Relaxed structures from a DFT study of a regular O atom near the interface of amorphous HfO2 on amorphous In2O3

They can include metastable forms and reference structures, such as a clean host or a free molecule. Learned potentials proposed many of the starting structures, and made any amorphous part.

A reaction's end (HHf40In52O158, charge +1), relaxed in r2SCAN:
251
Lattice="11 0 0 0 11 0 0 0 26.2338" pbc="T T T"
O 10.875 9.49 0.028
O 9.529 7.112 0.247
Hf 7.721 8.134 0.209
Hf 5.602 5.496 0.319
O 5.832 9.45 0.253
O 0.098 4.516 0.359
In 1.804 5.731 0.544
In 9.851 0.25 0.593
O 1.081 0.812 0.598
O 3.877 6.41 0.563
O 7.779 0.847 0.698
O 2.85 3.462 1.059
O 2.748 9.622 1.108
In 5.869 0.28 1.4
In 4.31 8.281 1.413
In 0.794 2.883 1.469
O 6.495 7.181 1.634
O 8.653 9.309 1.674
O 9.905 1.969 1.902
In 10.678 8.28 1.911
In 7.955 2.913 2.031
O 3.829 0.981 2.109
O 5.644 4.631 2.103
O 1.458 7.196 2.103
In 1.934 0.009 2.474
O 6.113 2.039 2.551
In 4.259 3.141 2.708
O 1.057 4.679 2.874
O 8.339 4.776 2.948
H 4.099 0.812 3.034
O 0.128 10.088 3.145
O 1.323 1.873 3.33
O 5.721 10.186 3.261
In 6.604 5.928 3.449
O 4.221 7.534 3.389
In 7.56 9.155 3.393
In 10.214 5.312 3.671
In 2.368 6.423 3.805
O 9.977 7.42 3.756
In 10.237 1.406 3.948
O 8.213 2.047 4.08
O 3.514 4.493 4.202
O 2.681 10.525 4.524
In 6.392 0.939 4.59
O 4.4 1.965 4.633
O 7.143 7.57 4.555
In 1.58 3.554 4.672
O 10.427 3.394 4.772
In 4.245 9.018 4.888
O 7.985 10.465 4.937
In 0.811 9.576 5.131
O 2.242 8.007 5.315
O 6.449 4.969 5.401
O 1.235 5.55 5.532
In 8.314 3.556 5.584
O 10.708 0.452 5.72
O 9.238 5.46 5.706
In 8.972 7.485 5.697
In 4.826 3.688 5.831
In 3.221 0.838 6.153
O 5.114 10.653 6.168
O 6.707 2.349 6.255
O 1.851 2.52 6.449
O 10.372 8.861 6.516
O 4.626 7.885 6.665
In 9.001 10.514 6.714
In 2.635 6.704 7.014
In 10.763 4.917 7.062
O 4.197 5.171 7.23
In 6.037 6.312 7.151
O 7.592 7.874 7.214
O 9.629 3.068 7.422
In 0.337 1.554 7.546
O 4.225 2.312 7.461
O 1.886 10.851 7.599
In 6.006 1.333 7.908
In 5.725 9.295 7.918
O 1.598 5.013 8.121
O 7.403 10.732 8.099
O 10.103 6.47 8.318
O 10.134 0.079 8.429
In 2.975 3.578 8.546
O 7.292 5.114 8.582
O 1.718 7.675 8.601
In 0.368 9.228 8.62
O 4.699 10.921 9.017
In 8.277 7.135 9.112
O 5.946 7.595 9.131
In 8.691 3.453 9.341
O 1.518 2.133 9.358
In 2.657 0.305 9.608
O 6.623 2.355 9.627
In 0.733 6.04 9.732
O 9.552 8.839 9.713
O 10.481 4.312 9.894
In 8.617 10.782 10.018
O 4.046 4.174 10.181
In 6.038 4.471 10.178
O 1.34 9.959 10.458
O 9.328 1.783 10.638
O 6.672 9.979 10.845
In 5.574 0.782 10.888
In 0.352 2.871 11.081
O 7.918 7.278 11.203
In 5.684 7.975 11.187
O 3.595 1.102 11.339
O 7.851 4.254 11.278
O 3.569 7.417 11.267
O 1.659 4.732 11.508
O 0.453 7.143 11.456
O 5.737 5.866 11.749
In 9.681 8.256 11.831
In 1.993 8.585 11.885
In 3.651 5.405 11.959
O 9.027 10.276 12.077
In 8.274 2.579 12.42
O 6.727 1.18 12.517
O 0.965 1.601 12.738
O 10.226 3.683 12.844
In 7.678 5.827 12.76
In 3.043 2.224 13.025
In 0.228 5.508 12.959
O 4.435 3.701 13.119
O 5.827 8.673 13.199
In 7.194 10.248 13.241
In 10.493 0.004 13.322
O 0.201 9.052 13.296
O 9.499 6.784 13.422
O 3.118 9.085 13.563
O 9.268 1.583 14.012
O 7.205 3.537 14.142
O 1.575 3.975 14.221
O 3.979 6.096 14.165
O 3.649 1.027 14.602
Hf 0.118 2.675 14.6
O 6.709 6.06 14.584
O 0.787 6.476 14.737
Hf 4.524 8.11 14.724
O 8.734 9.304 14.693
Hf 5.385 4.356 14.797
In 2.242 10.451 14.831
O 6.889 0.381 15.149
O 0.498 0.568 15.132
Hf 10.441 8.051 15.13
Hf 2.424 5.538 15.521
Hf 7.929 2.246 15.595
O 9.68 3.679 15.627
O 1.192 8.859 15.728
O 3.58 3.883 15.925
O 6.165 8.462 15.86
O 3.857 9.78 16.091
Hf 4.925 0.648 16.189
O 5.895 2.642 16.236
O 9.239 6.577 16.273
O 3.339 7.209 16.335
Hf 7.149 6.873 16.442
Hf 8.078 10.112 16.487
O 9.122 0.878 16.587
O 0.878 2.472 16.599
O 5.692 5.396 16.703
O 10.059 9.456 16.915
Hf 9.399 4.774 17.272
Hf 0.073 0.776 17.388
O 8.035 3.274 17.45
O 1.724 5.088 17.366
Hf 2.275 8.553 17.382
O 6.244 10.752 17.484
O 3.659 1.207 17.62
Hf 2.561 3.152 17.631
O 7.851 8.408 17.763
O 1.529 10.449 17.866
Hf 6.236 4.022 17.988
O 0.654 7.522 18.129
O 7.651 5.651 18.236
O 4.393 3.479 18.542
O 10.599 4.483 18.786
Hf 9.914 8.654 18.801
O 8.468 10.415 18.834
O 1.488 1.7 18.949
O 10.073 1.579 19.035
Hf 6.566 9.707 19.124
O 3.166 9.071 19.203
Hf 2.917 0.187 19.348
Hf 1.202 5.857 19.356
O 5.836 7.867 19.364
O 2.12 3.921 19.629
O 3.148 6.287 19.562
O 9.067 7.213 19.899
O 4.954 10.757 19.901
Hf 0.23 2.955 20.113
O 6.134 4.498 20.07
Hf 7.151 6.427 20.191
O 10.502 9.924 20.244
Hf 8.933 0.628 20.427
Hf 4.078 3.712 20.502
Hf 4.027 7.692 20.495
O 7.195 1.822 20.587
O 0.517 7.438 20.651
O 3.667 1.738 20.771
O 7.16 10.275 21.081
O 0.284 4.937 21.183
O 1.935 10.777 21.206
O 9.574 2.519 21.33
O 8.429 5.164 21.283
Hf 5.597 0.818 21.507
O 5.486 6.674 21.502
Hf 0.848 9.12 21.711
Hf 7.449 3.516 21.813
Hf 9.905 6.551 21.823
O 1.084 2.492 21.983
O 3.192 4.772 21.973
O 7.806 7.631 21.986
O 2.796 8.091 22.037
O 5.368 2.897 22.132
O 9.319 0.148 22.377
O 10.018 8.548 22.635
Hf 2.454 1.076 22.795
O 4.268 10.977 22.753
Hf 8.05 9.583 22.884
Hf 1.319 4.469 23.006
O 6.477 4.814 23.188
O 0.667 6.482 23.21
Hf 10.233 1.822 23.267
Hf 6.496 6.834 23.356
O 8.194 2.777 23.493
O 6.786 0.344 23.6
Hf 4.463 4.442 23.574
O 6.161 8.859 23.639
O 0.814 0.629 23.822
O 3.017 2.843 23.765
O 1.161 9.06 23.805
O 9.229 6.299 23.887
O 10.741 3.694 23.978
O 4.567 6.466 23.963
Hf 2.631 7.324 23.981
O 2.502 5.235 24.525
Hf 5.035 10.319 24.545
Hf 10.48 7.886 24.663
O 8.592 9.021 24.804
O 3.14 0.443 24.906
O 3.536 8.925 24.898
O 9.383 1.183 25.017
Hf 7.446 1.79 25.092
In 9.441 4.787 25.35
O 6.893 6.571 25.403
O 5.016 3.909 25.468
O 1.299 7.418 25.601
Hf 1.789 10.064 25.556
O 5.451 1.153 25.696
In 3.587 2.291 25.756
O 7.867 3.628 26.182

A reaction's end (HHf40In52O158, charge +1), relaxed in r2SCAN:
251
Lattice="11 0 0 0 11 0 0 0 26.2338" pbc="T T T"
O 7.801 3.811 0.013
O 9.552 7.097 0.184
Hf 7.728 8.109 0.284
O 0.136 4.625 0.409
Hf 5.975 5.279 0.389
In 2.136 5.486 0.386
O 4.224 6.249 0.407
O 5.709 9.321 0.356
O 0.989 0.833 0.583
In 9.755 0.229 0.661
O 7.714 1.045 0.708
O 2.795 3.542 1.037
O 2.425 9.531 1.166
In 4.05 8.11 1.322
In 5.878 0.191 1.389
In 0.743 2.934 1.447
In 0.352 7.977 1.369
O 8.459 9.571 1.529
O 3.835 1.12 1.613
O 6.871 6.839 1.595
O 9.886 2.029 1.904
O 2.15 7.009 1.926
In 7.897 2.876 2.094
O 5.743 4.466 2.223
In 2.061 0.169 2.405
O 6.151 1.835 2.684
In 4.291 2.956 2.717
O 1.03 4.747 2.946
O 8.292 4.647 3.218
O 10.46 7.522 3.199
O 1.38 1.937 3.282
O 10.854 10.305 3.263
O 4.526 7.406 3.425
O 5.26 10.292 3.364
H 4.512 10.914 3.399
In 6.574 6.1 3.542
In 8.925 9.078 3.466
In 10.181 5.433 3.552
In 2.529 6.3 3.817
In 10.297 1.41 3.95
O 8.276 1.96 4.125
O 3.55 4.406 4.175
O 7.846 7.568 4.383
O 2.663 10.569 4.471
In 6.453 0.872 4.631
O 4.404 1.932 4.679
In 1.594 3.559 4.671
O 10.485 3.365 4.851
In 4.253 8.968 4.892
O 7.991 10.373 4.887
In 0.84 9.629 5.083
O 2.269 8.021 5.173
In 8.311 3.639 5.4
O 6.422 5.136 5.484
O 9.399 5.481 5.568
O 1.359 5.569 5.573
O 10.752 0.495 5.781
In 4.862 3.7 5.808
In 3.234 0.857 6.168
O 6.722 2.433 6.222
In 8.987 7.356 6.17
O 5.115 10.638 6.204
O 10.358 8.908 6.431
O 1.863 2.567 6.492
O 4.536 7.889 6.71
In 8.995 10.595 6.666
In 10.806 4.803 6.968
In 2.575 6.727 6.984
O 4.104 5.148 7.223
In 5.888 6.306 7.31
O 7.405 7.91 7.319
O 4.241 2.338 7.467
O 9.614 3.076 7.461
In 0.325 1.589 7.563
O 1.898 10.882 7.626
In 6.023 1.387 7.892
In 5.681 9.332 7.96
O 9.897 6.449 8.106
O 7.402 10.781 8.077
O 1.517 5.023 8.162
O 10.112 0.09 8.436
In 2.951 3.61 8.512
O 1.578 7.689 8.525
In 0.358 9.327 8.631
O 7.208 5.155 8.668
O 4.687 10.975 9.028
In 8.164 7.139 9.202
O 5.802 7.621 9.197
In 8.649 3.494 9.335
O 1.478 2.178 9.373
In 2.646 0.364 9.635
O 6.613 2.376 9.638
In 0.599 6.109 9.668
O 9.522 8.815 9.695
O 10.367 4.44 9.976
In 8.594 10.803 10.004
O 3.99 4.197 10.179
In 5.983 4.436 10.268
O 1.337 9.989 10.463
O 9.32 1.827 10.625
O 6.659 9.99 10.825
In 5.56 0.793 10.89
In 0.317 2.94 11.077
In 5.608 7.994 11.242
O 7.811 4.273 11.313
O 7.857 7.318 11.259
O 3.502 7.427 11.284
O 3.586 1.131 11.362
O 0.401 7.17 11.422
O 1.613 4.747 11.524
O 5.688 5.884 11.789
In 9.643 8.284 11.844
In 1.944 8.604 11.909
In 3.594 5.418 11.969
O 9.018 10.31 12.058
In 8.266 2.593 12.426
O 6.718 1.196 12.512
O 0.934 1.631 12.729
In 7.646 5.834 12.793
O 10.197 3.705 12.863
In 0.193 5.533 12.948
In 3.007 2.255 13.043
O 4.415 3.719 13.118
O 5.791 8.721 13.218
In 7.185 10.272 13.246
In 10.488 0.034 13.306
O 0.174 9.069 13.287
O 9.473 6.803 13.424
O 3.092 9.106 13.571
O 9.247 1.594 14.016
O 7.184 3.561 14.151
O 1.563 3.979 14.228
O 3.95 6.113 14.177
O 3.627 1.052 14.612
Hf 0.097 2.694 14.607
O 6.676 6.083 14.603
O 0.763 6.489 14.728
Hf 4.493 8.132 14.748
O 8.711 9.325 14.676
Hf 5.357 4.374 14.806
In 2.225 10.476 14.843
O 6.87 0.4 15.149
O 0.478 0.588 15.127
Hf 10.415 8.066 15.134
Hf 2.398 5.55 15.524
Hf 7.91 2.264 15.6
O 9.66 3.692 15.639
O 1.172 8.873 15.717
O 3.562 3.899 15.933
O 6.144 8.479 15.869
O 3.839 9.796 16.095
Hf 4.906 0.668 16.196
O 5.874 2.656 16.241
O 9.212 6.587 16.276
O 3.31 7.224 16.344
Hf 7.121 6.886 16.46
Hf 8.059 10.13 16.481
O 9.107 0.892 16.585
O 0.863 2.485 16.607
O 5.664 5.407 16.717
O 10.034 9.451 16.889
Hf 9.376 4.786 17.285
Hf 0.054 0.8 17.396
O 1.701 5.096 17.369
Hf 2.239 8.57 17.384
O 8.015 3.283 17.457
O 6.231 10.776 17.485
O 3.644 1.215 17.633
Hf 2.546 3.163 17.646
O 7.837 8.425 17.758
O 1.507 10.47 17.858
Hf 6.215 4.029 17.995
O 0.626 7.527 18.116
O 7.628 5.659 18.241
O 4.376 3.479 18.556
O 10.579 4.488 18.798
Hf 9.883 8.66 18.78
O 8.464 10.43 18.819
O 10.055 1.598 19.042
O 1.474 1.712 18.96
Hf 6.554 9.719 19.118
O 3.131 9.094 19.198
Hf 1.193 5.858 19.348
O 5.816 7.88 19.325
Hf 2.903 0.197 19.365
O 2.11 3.93 19.638
O 3.126 6.313 19.554
O 9.041 7.234 19.897
O 4.943 10.748 19.925
Hf 0.217 2.96 20.127
O 6.123 4.482 20.082
Hf 7.124 6.434 20.198
O 10.5 9.925 20.216
Hf 8.929 0.626 20.433
Hf 4.085 3.696 20.527
Hf 4.013 7.718 20.478
O 7.195 1.821 20.605
O 0.51 7.427 20.637
O 3.651 1.733 20.805
O 7.176 10.267 21.059
O 0.269 4.922 21.198
O 8.425 5.149 21.241
O 1.908 10.793 21.215
O 9.572 2.507 21.36
O 5.46 6.683 21.442
Hf 5.619 0.8 21.546
Hf 0.829 9.124 21.68
Hf 7.439 3.525 21.822
Hf 9.891 6.532 21.792
O 1.072 2.487 22.005
O 3.182 4.718 21.992
O 7.773 7.605 21.994
O 2.781 8.127 22.029
O 5.37 2.872 22.162
O 9.338 0.131 22.378
O 9.998 8.534 22.583
Hf 2.473 1.104 22.809
O 4.245 10.949 22.752
Hf 8.038 9.573 22.874
Hf 1.314 4.445 23.002
O 6.44 4.838 23.161
O 0.71 6.486 23.192
Hf 10.211 1.814 23.301
Hf 6.41 6.861 23.353
O 6.788 0.371 23.516
O 8.213 2.841 23.525
Hf 4.45 4.416 23.63
O 6.113 8.894 23.59
O 3.009 2.83 23.83
O 9.285 6.253 23.836
O 4.475 6.498 23.813
O 1.119 9.041 23.8
O 0.819 0.615 23.86
O 10.776 3.664 24.042
Hf 2.59 7.342 23.953
O 2.525 5.227 24.511
Hf 4.985 10.278 24.54
Hf 10.422 7.874 24.593
O 8.551 8.955 24.758
O 3.138 0.447 24.879
O 9.317 1.136 25.019
O 3.437 8.923 24.982
Hf 7.393 1.808 25.056
O 6.878 6.614 25.33
In 9.492 4.837 25.389
O 5.112 3.771 25.459
Hf 1.681 10.192 25.457
O 5.507 1.015 25.61
O 1.224 7.306 25.669
In 3.655 2.195 25.892
O 10.823 9.495 26.171

A reaction's end (HHf40In52O158, charge +1), relaxed in HSE06:
251
Lattice="11 0 0 0 11 0 0 0 26.2338" pbc="T T T"
O 10.863 9.494 0.037
Hf 7.722 8.111 0.239
O 0.119 4.484 0.345
Hf 5.57 5.529 0.344
O 9.524 7.126 0.279
O 5.788 9.444 0.283
In 9.857 0.255 0.598
O 1.059 0.822 0.609
In 1.776 5.734 0.553
O 3.84 6.424 0.577
O 7.789 0.812 0.691
O 2.865 3.42 1.072
O 2.702 9.642 1.1
In 5.876 0.284 1.405
In 4.245 8.304 1.398
In 0.8 2.872 1.477
O 6.485 7.142 1.627
O 8.632 9.284 1.713
O 9.903 1.954 1.927
In 10.672 8.278 1.925
In 7.971 2.906 2.03
O 3.836 0.967 2.143
O 5.634 4.641 2.118
O 1.439 7.173 2.107
In 1.926 0.02 2.479
O 6.13 2.046 2.535
In 4.272 3.137 2.711
O 1.042 4.662 2.875
O 8.372 4.774 2.904
H 4.115 0.789 3.057
O 0.151 10.059 3.144
O 1.309 1.875 3.336
O 5.74 10.243 3.28
In 6.668 5.906 3.436
O 4.161 7.624 3.376
In 7.541 9.197 3.424
In 10.219 5.301 3.673
In 2.362 6.442 3.809
O 10.027 7.394 3.776
In 10.237 1.451 3.977
O 8.216 2.09 4.103
O 3.506 4.5 4.19
O 7.192 7.559 4.513
In 6.397 0.973 4.596
O 4.422 1.998 4.639
O 2.659 10.544 4.551
In 1.591 3.563 4.666
O 10.443 3.411 4.806
In 4.203 9.043 4.91
O 7.972 10.497 4.958
In 0.796 9.578 5.122
O 2.227 8.014 5.33
O 6.452 4.982 5.401
O 1.259 5.551 5.537
In 8.315 3.562 5.626
O 10.697 0.457 5.719
O 9.239 5.455 5.701
In 8.986 7.476 5.685
In 4.823 3.72 5.826
In 3.223 0.862 6.157
O 5.087 10.672 6.171
O 6.707 2.364 6.268
O 1.841 2.513 6.431
O 10.359 8.873 6.503
O 4.633 7.915 6.664
In 9.003 10.519 6.718
In 10.775 4.92 7.042
In 2.627 6.711 7.015
O 4.196 5.208 7.21
In 6.032 6.336 7.154
O 7.603 7.847 7.194
O 9.642 3.091 7.448
In 0.347 1.555 7.548
O 4.224 2.351 7.454
O 1.893 10.884 7.62
In 6 1.358 7.911
In 5.717 9.327 7.914
O 1.591 5.011 8.127
O 7.4 10.748 8.085
O 10.087 6.433 8.318
O 10.138 0.086 8.424
In 2.976 3.594 8.556
O 7.282 5.126 8.598
O 1.682 7.671 8.577
In 0.386 9.259 8.628
O 4.704 10.95 9.009
In 8.281 7.149 9.095
O 5.957 7.64 9.118
O 1.525 2.151 9.364
In 8.706 3.474 9.362
In 2.67 0.332 9.613
O 6.617 2.363 9.628
In 0.709 6.045 9.721
O 9.569 8.848 9.702
O 10.476 4.325 9.945
In 8.621 10.783 10.017
O 4.058 4.209 10.162
In 6.046 4.47 10.182
O 1.387 9.957 10.445
O 9.321 1.789 10.635
O 6.685 9.989 10.816
In 5.596 0.782 10.881
In 0.364 2.887 11.095
O 7.936 7.285 11.179
In 5.692 7.982 11.174
O 3.627 1.116 11.327
O 7.842 4.246 11.297
O 3.584 7.425 11.279
O 0.464 7.152 11.443
O 1.667 4.747 11.518
O 5.746 5.878 11.73
In 9.694 8.259 11.817
In 3.659 5.412 11.947
In 2.001 8.582 11.876
O 9.036 10.27 12.074
In 8.278 2.573 12.426
O 6.751 1.159 12.504
O 0.984 1.612 12.732
In 7.685 5.849 12.733
O 10.236 3.686 12.852
In 3.069 2.201 13.02
In 0.235 5.511 12.954
O 4.415 3.709 13.111
O 5.822 8.694 13.177
In 7.204 10.243 13.242
In 10.494 0.004 13.324
O 0.196 9.061 13.287
O 9.508 6.785 13.394
O 3.104 9.102 13.55
O 9.279 1.578 14.007
O 7.188 3.486 14.145
O 1.564 3.991 14.237
O 3.989 6.099 14.162
O 3.652 1.021 14.602
Hf 0.123 2.678 14.595
O 6.743 6.018 14.565
O 0.792 6.485 14.721
Hf 4.508 8.116 14.708
O 8.733 9.296 14.691
Hf 5.393 4.347 14.787
In 2.245 10.45 14.834
O 0.51 0.569 15.118
Hf 10.444 8.048 15.118
O 6.897 0.37 15.151
Hf 2.427 5.535 15.511
Hf 7.935 2.234 15.6
O 9.674 3.657 15.637
O 1.186 8.869 15.726
O 6.154 8.429 15.829
O 3.59 3.888 15.922
O 3.856 9.78 16.079
Hf 4.931 0.642 16.191
O 5.899 2.628 16.247
O 9.238 6.559 16.265
O 3.325 7.222 16.313
Hf 7.152 6.86 16.424
Hf 8.085 10.101 16.486
O 9.133 0.862 16.586
O 0.886 2.467 16.595
O 5.704 5.382 16.681
O 10.048 9.423 16.916
Hf 9.392 4.762 17.272
Hf 0.081 0.781 17.387
O 1.734 5.085 17.36
Hf 2.266 8.554 17.379
O 8.029 3.267 17.452
O 6.247 10.733 17.477
O 3.662 1.196 17.619
Hf 2.567 3.153 17.625
O 7.832 8.399 17.751
O 1.523 10.446 17.874
Hf 6.233 4.016 17.979
O 0.653 7.517 18.131
O 7.641 5.643 18.23
O 4.395 3.469 18.546
O 10.604 4.474 18.776
Hf 9.908 8.641 18.808
O 8.47 10.396 18.836
O 1.498 1.702 18.941
O 10.086 1.561 19.038
Hf 6.567 9.697 19.121
O 3.176 9.075 19.188
Hf 2.92 0.184 19.349
Hf 1.2 5.85 19.349
O 5.835 7.864 19.38
O 2.126 3.919 19.623
O 3.133 6.308 19.557
O 9.037 7.219 19.909
O 4.962 10.749 19.909
Hf 0.236 2.948 20.109
O 6.131 4.487 20.067
Hf 7.14 6.416 20.203
O 10.496 9.913 20.25
Hf 8.943 0.609 20.432
Hf 4.083 3.692 20.504
Hf 4.017 7.7 20.495
O 7.206 1.809 20.611
O 0.485 7.434 20.642
O 3.671 1.721 20.78
O 7.169 10.262 21.081
O 0.282 4.924 21.173
O 1.933 10.764 21.209
O 9.595 2.485 21.33
O 8.426 5.151 21.283
Hf 5.611 0.801 21.516
O 5.471 6.676 21.501
Hf 0.835 9.109 21.718
Hf 7.438 3.511 21.824
Hf 9.898 6.541 21.83
O 1.097 2.485 21.979
O 3.196 4.753 21.966
O 7.8 7.602 22.019
O 2.775 8.093 22.031
O 5.371 2.886 22.129
O 9.321 0.125 22.383
O 10.006 8.526 22.645
Hf 2.468 1.077 22.785
O 4.271 10.981 22.764
Hf 8.042 9.568 22.895
Hf 1.324 4.463 22.99
O 6.46 4.82 23.179
O 0.684 6.477 23.178
Hf 10.242 1.8 23.262
Hf 6.454 6.841 23.366
O 8.201 2.763 23.492
O 6.783 0.331 23.603
Hf 4.451 4.444 23.58
O 6.142 8.865 23.634
O 0.834 0.617 23.819
O 3.031 2.837 23.767
O 1.136 9.046 23.816
O 9.276 6.263 23.92
O 10.757 3.667 23.966
O 4.537 6.471 23.961
Hf 2.599 7.321 23.98
O 2.498 5.227 24.507
Hf 5.021 10.315 24.559
Hf 10.461 7.876 24.679
O 8.569 8.988 24.811
O 3.147 0.458 24.92
O 3.501 8.938 24.897
O 9.397 1.161 25.012
Hf 7.464 1.765 25.094
In 9.469 4.726 25.332
O 6.866 6.573 25.403
O 5.018 3.931 25.476
Hf 1.765 10.097 25.54
O 1.269 7.382 25.595
O 5.463 1.151 25.703
In 3.615 2.302 25.751
O 7.92 3.578 26.18

A reaction's end (HHf40In52O158, charge +1), relaxed in HSE06:
251
Lattice="11 0 0 0 11 0 0 0 26.2338" pbc="T T T"
O 10.896 9.538 0.031
Hf 5.403 5.651 0.17
Hf 7.694 8.222 0.218
O 5.821 9.555 0.25
O 9.495 7.237 0.311
O 1.08 0.884 0.535
O 10.941 4.601 0.512
In 9.819 0.252 0.617
O 3.744 6.591 0.586
In 1.708 5.785 0.749
O 7.729 0.913 0.757
O 2.695 3.735 0.93
O 2.813 9.778 1.098
In 0.776 2.882 1.326
In 5.729 0.439 1.375
In 4.3 8.391 1.487
O 3.79 1.369 1.636
O 6.405 7.396 1.706
O 8.633 9.396 1.709
O 9.925 1.981 1.875
In 10.619 8.409 1.924
In 7.975 2.896 1.975
O 5.574 4.788 1.967
O 1.422 7.441 2.099
In 2.072 0.179 2.422
In 4.237 3.272 2.48
O 6.11 2.163 2.643
O 8.316 4.772 2.885
O 1.151 4.944 2.936
O 0.161 10.281 3.097
O 1.386 2.024 3.227
O 5.641 10.3 3.201
In 7.376 9.16 3.317
In 6.606 5.92 3.373
O 4.067 7.647 3.461
In 10.178 5.33 3.561
O 10.077 7.437 3.769
In 10.335 1.474 3.9
In 2.153 6.694 3.861
H 3.957 1.247 3.989
O 8.306 2.078 4.085
O 3.631 4.247 4.205
In 6.497 0.974 4.491
O 7.188 7.538 4.472
O 2.633 10.645 4.52
In 1.637 3.636 4.649
O 4.423 1.689 4.708
O 10.501 3.475 4.689
O 7.884 10.42 4.919
In 4.121 9.068 4.976
In 0.726 9.696 5.072
O 6.476 4.974 5.363
O 2.131 8.166 5.422
In 8.331 3.591 5.559
O 9.29 5.482 5.643
O 1.412 5.6 5.599
In 8.963 7.506 5.637
O 10.649 0.52 5.707
In 4.862 3.692 5.814
O 6.661 2.352 6.177
In 3.158 0.784 6.312
O 4.978 10.552 6.289
O 1.81 2.493 6.407
O 10.309 8.921 6.464
O 4.57 7.834 6.684
In 8.951 10.546 6.674
In 10.794 4.971 7.016
In 6.034 6.315 7.137
In 2.663 6.727 7.062
O 4.225 5.152 7.234
O 7.583 7.811 7.171
O 4.219 2.345 7.406
O 9.628 3.141 7.397
In 0.297 1.596 7.556
O 1.814 10.871 7.691
In 5.991 1.353 7.884
In 5.652 9.318 7.957
O 1.586 5.009 8.144
O 7.357 10.745 8.052
O 10.088 6.446 8.312
O 10.08 0.114 8.396
In 2.991 3.604 8.541
O 7.284 5.125 8.596
O 1.667 7.682 8.599
In 0.363 9.274 8.608
O 4.646 10.996 9.032
In 8.276 7.161 9.077
O 5.943 7.638 9.121
In 8.698 3.488 9.349
O 1.516 2.169 9.36
O 6.609 2.369 9.59
In 2.62 0.352 9.698
In 0.699 6.049 9.725
O 9.555 8.86 9.687
O 10.464 4.329 9.948
In 8.597 10.791 10.006
O 4.055 4.189 10.17
In 6.041 4.473 10.176
O 1.339 9.955 10.474
O 9.31 1.799 10.62
O 6.662 10.002 10.776
In 5.572 0.802 10.884
In 0.359 2.897 11.101
O 7.934 7.287 11.165
In 5.686 7.988 11.177
O 7.831 4.241 11.298
O 3.577 7.421 11.274
O 3.609 1.136 11.383
O 0.45 7.149 11.446
O 1.663 4.75 11.526
O 5.743 5.886 11.718
In 9.687 8.261 11.811
In 1.992 8.572 11.882
In 3.662 5.407 11.955
O 9.028 10.267 12.068
In 8.282 2.571 12.431
O 6.758 1.153 12.489
O 0.963 1.597 12.722
In 7.679 5.853 12.723
O 10.238 3.683 12.863
In 0.226 5.51 12.952
In 3.043 2.236 13.08
O 4.44 3.707 13.111
O 5.827 8.697 13.173
O 0.194 9.047 13.294
In 7.208 10.245 13.252
In 10.503 10.995 13.31
O 9.501 6.781 13.388
O 3.107 9.085 13.553
O 9.285 1.564 14.006
O 7.201 3.46 14.159
O 1.607 3.928 14.221
O 3.985 6.091 14.159
O 3.65 1.009 14.621
Hf 0.126 2.656 14.6
O 6.742 5.997 14.558
O 0.788 6.439 14.731
Hf 4.512 8.1 14.712
O 8.736 9.278 14.69
Hf 5.411 4.323 14.794
In 2.251 10.427 14.846
O 0.518 0.55 15.117
Hf 10.447 8.033 15.123
O 6.909 0.354 15.153
Hf 2.44 5.513 15.517
Hf 7.949 2.21 15.612
O 9.689 3.637 15.65
O 1.2 8.833 15.735
O 6.165 8.403 15.823
O 3.606 3.869 15.925
O 3.867 9.757 16.085
Hf 4.938 0.625 16.202
O 5.914 2.606 16.258
O 9.242 6.533 16.267
O 3.338 7.197 16.32
Hf 7.162 6.835 16.424
Hf 8.095 10.076 16.49
O 9.155 0.832 16.587
O 0.905 2.449 16.596
O 5.722 5.358 16.685
O 10.047 9.36 16.907
Hf 9.404 4.743 17.287
Hf 0.105 0.769 17.394
O 1.758 5.066 17.37
Hf 2.282 8.529 17.397
O 8.046 3.243 17.465
O 6.261 10.708 17.474
O 3.674 1.173 17.631
Hf 2.584 3.13 17.636
O 7.818 8.369 17.761
O 1.537 10.419 17.878
Hf 6.251 3.996 17.991
O 7.653 5.622 18.242
O 0.673 7.495 18.154
O 4.413 3.447 18.55
O 10.623 4.451 18.782
Hf 9.918 8.613 18.814
O 8.489 10.367 18.824
O 1.513 1.676 18.945
O 10.103 1.543 19.038
Hf 6.578 9.668 19.12
O 3.183 9.036 19.223
Hf 2.934 0.151 19.37
Hf 1.221 5.827 19.368
O 5.843 7.839 19.44
O 2.143 3.892 19.629
O 3.156 6.277 19.594
O 9.065 7.175 19.905
O 4.981 10.732 19.9
Hf 0.255 2.924 20.12
O 6.145 4.472 20.08
Hf 7.153 6.396 20.224
O 10.508 9.877 20.257
Hf 8.962 0.585 20.425
Hf 4.102 3.659 20.512
O 7.227 1.787 20.6
Hf 4.03 7.662 20.554
O 0.516 7.407 20.675
O 3.671 1.694 20.795
O 7.196 10.235 21.059
O 0.298 4.901 21.177
O 1.943 10.727 21.218
O 9.614 2.463 21.334
O 8.431 5.134 21.314
Hf 5.642 0.766 21.524
O 5.484 6.639 21.585
Hf 0.854 9.079 21.748
Hf 7.456 3.479 21.826
Hf 9.912 6.529 21.845
O 1.101 2.459 21.997
O 3.222 4.715 21.965
O 7.821 7.591 22
O 5.391 2.85 22.131
O 2.789 8.024 22.099
O 9.345 0.107 22.372
O 10.019 8.511 22.66
O 4.281 10.918 22.723
Hf 2.505 1.058 22.792
Hf 8.053 9.556 22.882
Hf 1.332 4.446 23.001
O 6.489 4.757 23.23
O 0.617 6.428 23.225
Hf 10.26 1.766 23.27
Hf 6.562 6.776 23.407
O 6.794 0.299 23.518
O 8.244 2.737 23.483
Hf 4.451 4.392 23.594
O 6.184 8.806 23.669
O 0.853 0.566 23.813
O 3.029 2.813 23.797
O 9.175 6.278 23.933
O 1.149 8.995 23.856
O 10.796 3.627 24.038
Hf 2.621 7.292 24.07
O 4.658 6.393 24.179
O 2.543 5.226 24.43
Hf 5.045 10.298 24.54
Hf 10.457 7.87 24.711
O 8.593 9.048 24.812
O 3.172 0.448 24.855
O 3.511 8.933 24.918
O 9.381 1.089 25.006
Hf 7.466 1.757 25.074
In 9.442 4.718 25.31
O 4.959 3.916 25.521
O 6.922 6.601 25.483
Hf 1.785 10.136 25.52
O 5.498 1.169 25.571
O 1.23 7.293 25.614
In 3.557 2.259 25.838
O 7.933 3.537 26.131
